Relaxed crystal structures

Cs2Pt4Cd3 (Ibam), relaxed in r2SCAN:
{"group": "Ibam", "cell": {"a": 6.668, "b": 13.428, "c": 11.043}, "sites": [["Cs", "8j", 0.2131, 0.3933, 0], ["Cd", "4a", 0, 0, 0.25], ["Cd", "8g", 0, 0.2676, 0.25], ["Pt", "16k", 0.2114, 0.1377, 0.1153]]}

Cs2CdSn (Cmcm), no spin, relaxed in r2SCAN:
{"group": "Cmcm", "cell": {"a": 12.084, "b": 8.813, "c": 7.033}, "sites": [["Cs", "8g", 0.1675, 0.6484, 0.25], ["Cd", "4a", 0, 0, 0], ["Sn", "4c", 0, 0.243, 0.25]]}

Cs2Cd3Sn2 (R-3m), no spin, relaxed in r2SCAN:
{"group": "R-3m", "cell": {"a": 6.859, "c": 25.904}, "sites": [["Cs", "6c", 0, 0, 0.103], ["Cd", "9e", 0.5, 0, 0], ["Sn", "6c", 0, 0, 0.2578]]}

K2Cd3Sn2 (I213), no spin, relaxed in r2SCAN:
{"group": "I2_13", "cell": {"a": 10.148}, "sites": [["K", "8a", 0.9718, 0.9718, 0.9718], ["Cd", "12b", 0.234, 0, 0.25], ["Sn", "8a", 0.2697, 0.2697, 0.2697]]}

Cs3AgCd2Sn2 (C2/m), no spin, relaxed in r2SCAN:
{"group": "C2/m", "cell": {"a": 12.05, "b": 6.829, "c": 8.866, "beta": 116.15}, "sites": [["Cs", "4i", 0.0857, 0, 0.2645], ["Cs", "2d", 0, 0.5, 0.5], ["Ag", "2b", 0, 0.5, 0], ["Cd", "4e", 0.25, 0.25, 0], ["Sn", "4i", 0.7444, 0, 0.244]]}

Cs3LiCd2Sn2 (C2/m), relaxed in r2SCAN:
{"group": "C2/m", "cell": {"a": 11.961, "b": 6.98, "c": 8.872, "beta": 114.19}, "sites": [["Cs", "4i", 0.0944, 0, 0.2768], ["Cs", "2d", 0, 0.5, 0.5], ["Li", "2b", 0, 0.5, 0], ["Cd", "4e", 0.25, 0.25, 0], ["Sn", "4i", 0.7448, 0, 0.2399]]}
